Relaxed structures: bilayer NbTe2Br2

The layers stand free in vacuum.

One layer alone (4 Br, 2 Nb and 4 Te atoms), relaxed in r2SCAN+rVV10:
10
Lattice="6.7886 0.0076 0 -3.4004 6.1519 0 0 0 25.92" pbc="T T F"
Te 4.46 2.488 14.122
Br 2.477 5.111 14.985
Br -0.918 6.012 14.985
Te -0.05 2.483 15.471
Nb 4.615 0.929 16.495
Nb -2.177 4.039 16.494
Te 2.487 2.486 17.516
Br -0.046 5.107 18.003
Br 3.348 6.018 18.004
Te 4.764 2.488 18.867
